Relaxed structures: Al0.0625Ga0.9375N/In0.25Al0.75N on GaN(0001)

Each layer is strained to the substrate's lattice, and an alloy is one quasirandom cell.

A superlattice of the two layers (Al20Ga22In6N48), relaxed in r2SCAN:
96
Lattice="6.364 0 0 -3.182 5.5114 0 0 0 31.1076" pbc="T T T"
N 3.172 3.662 0.526
N 1.559 0.91 0.596
N 4.785 0.909 0.589
N -0.009 3.62 0.818
Ga 3.173 1.826 1.226
Al -0.01 1.79 1.251
Ga -1.625 4.582 1.282
Ga 1.608 4.583 1.281
N -0.006 1.799 3.154
N 3.177 1.824 3.19
N -1.611 4.578 3.227
N 1.601 4.578 3.226
Ga 1.582 0.907 3.838
Ga 4.771 0.906 3.839
Ga -0.005 3.643 3.811
Ga 3.177 3.651 3.865
N 1.589 0.911 5.793
N 4.769 0.911 5.793
N -0.003 3.659 5.778
N 3.179 3.66 5.814
Ga -0.003 1.828 6.429
Ga 3.179 1.823 6.441
Ga -1.587 4.583 6.428
Ga 1.582 4.583 6.428
N 0.001 1.835 8.381
N 3.183 1.829 8.397
N -1.584 4.593 8.388
N 1.586 4.593 8.388
Ga 1.587 0.918 9.034
Ga 4.78 0.918 9.033
Ga 0.001 3.667 9.033
Ga 3.183 3.674 9.011
N 1.556 0.945 10.997
N 4.817 0.945 10.995
N 0.005 3.637 10.996
N 3.186 3.682 10.958
Al 0.004 1.845 11.621
Ga 3.188 1.849 11.593
Ga -1.589 4.596 11.603
Ga 1.599 4.597 11.603
N 0.006 1.853 13.537
N 3.192 1.862 13.537
N -1.592 4.599 13.553
N 1.608 4.601 13.554
Ga 1.618 0.929 14.168
Ga 4.762 0.927 14.179
Ga 0.01 3.705 14.189
Ga 3.19 3.681 14.218
N 1.739 0.871 16.103
N 4.651 0.87 16.123
N 0.013 3.843 16.144
N 3.192 3.682 16.203
Al -1.582 4.632 16.747
In 0.02 1.846 16.772
Al 3.189 1.837 16.794
Al 1.605 4.628 16.765
N -1.688 4.697 18.631
N 3.185 1.843 18.749
N 1.711 4.684 18.667
N 0.024 1.726 18.867
Al 3.211 3.717 19.284
Al 1.588 0.906 19.398
Al 4.797 0.929 19.36
In -0.008 3.723 19.447
N 4.909 0.992 21.233
N 3.343 3.768 21.165
N 1.485 0.842 21.333
N -0.11 3.61 21.576
Al 0.001 1.808 22.039
In 3.194 1.864 22.013
Al -1.612 4.601 22.042
In 1.657 4.607 22.079
N -0.016 1.813 24.012
N -1.634 4.589 23.98
N 3.174 1.85 24.15
N 1.598 4.587 24.202
Al 1.586 0.898 24.624
Al -0.035 3.681 24.615
Al 4.752 0.917 24.679
Al 3.186 3.673 24.711
N 1.705 0.841 26.5
N 4.635 0.861 26.538
N -0.029 3.813 26.52
N 3.179 3.663 26.607
Al 1.579 4.607 27.148
In -0.003 1.825 27.206
Al 3.166 1.817 27.192
Al -1.61 4.608 27.174
N 1.697 4.667 29.05
N 3.165 1.824 29.141
N -1.724 4.672 29.065
N -0.011 1.693 29.302
Al 3.168 3.683 29.708
Al 1.585 0.898 29.796
Al 4.753 0.896 29.783
In -0.011 3.712 29.82

A superlattice of the two layers (Al18Ga23In7N48), relaxed in r2SCAN:
96
Lattice="6.364 0 0 -3.182 5.5114 0 0 0 31.1076" pbc="T T T"
N -0.026 1.795 0.57
N -1.638 4.577 0.581
N 3.165 1.823 0.78
N 1.578 4.575 0.818
Ga 1.549 0.888 1.298
Ga -0.052 3.636 1.27
Ga 4.773 0.914 1.356
Ga 3.183 3.664 1.37
N -0.033 3.65 3.239
N 1.564 0.897 3.254
N 4.763 0.91 3.293
N 3.175 3.661 3.304
Ga -0.014 1.826 3.908
Ga 3.159 1.816 3.9
Ga -1.601 4.58 3.914
Ga 1.563 4.573 3.887
N -0.007 1.827 5.848
N 1.573 4.58 5.843
N 3.168 1.82 5.852
N -1.595 4.584 5.859
Ga 1.578 0.909 6.491
Ga 4.766 0.906 6.479
Ga -0.008 3.66 6.491
Ga 3.169 3.664 6.47
N 1.551 0.931 8.442
N 4.806 0.93 8.433
N -0.003 3.626 8.442
N 3.177 3.67 8.414
Al -0.004 1.831 9.045
Ga 3.181 1.83 9.037
Ga -1.594 4.585 9.049
Ga 1.586 4.587 9.049
N 0.001 1.837 10.938
N 3.188 1.836 10.978
N -1.588 4.589 10.996
N 1.594 4.591 10.996
Ga 1.594 0.925 11.598
Ga 4.777 0.923 11.609
Ga 0.005 3.665 11.62
Ga 3.184 3.666 11.619
N 1.611 0.932 13.537
N 4.775 0.929 13.558
N 0.012 3.677 13.581
N 3.19 3.666 13.565
Ga 0.018 1.824 14.181
Ga 3.186 1.836 14.229
Ga -1.591 4.614 14.173
Ga 1.613 4.606 14.195
N 0.027 1.709 16.105
N -1.687 4.683 16.099
N 1.717 4.669 16.142
N 3.187 1.839 16.22
Al 4.819 0.933 16.74
Al 3.216 3.708 16.728
Al 1.573 0.91 16.781
In -0.005 3.672 16.825
N 4.943 1.02 18.604
N 3.352 3.774 18.586
N 1.48 0.861 18.71
N -0.099 3.618 18.955
Al 0.015 1.827 19.44
In 3.208 1.861 19.382
Al -1.599 4.616 19.422
In 1.662 4.63 19.446
N -1.614 4.607 21.349
N 0 1.829 21.391
N 3.193 1.862 21.513
N 1.615 4.605 21.565
Al 1.607 0.913 21.987
Al 4.766 0.931 22.05
Al -0.016 3.7 21.976
Al 3.202 3.687 22.07
N 1.726 0.856 23.85
N 4.652 0.875 23.905
N -0.01 3.833 23.868
N 3.194 3.676 23.964
In 0.022 1.847 24.54
Al -1.589 4.624 24.514
Al 1.592 4.618 24.505
Al 3.178 1.829 24.552
N -1.699 4.687 26.387
N 1.701 4.67 26.405
N 3.17 1.833 26.497
N 0.015 1.715 26.621
Al 3.198 3.705 27.03
Al 1.581 0.895 27.145
Al 4.782 0.916 27.095
In -0.015 3.716 27.185
N 3.326 3.752 28.91
N 4.89 0.976 28.961
N 1.48 0.829 29.064
N -0.122 3.598 29.3
Al -0.01 1.793 29.74
In 3.184 1.846 29.758
Al -1.62 4.589 29.762
In 1.639 4.596 29.815
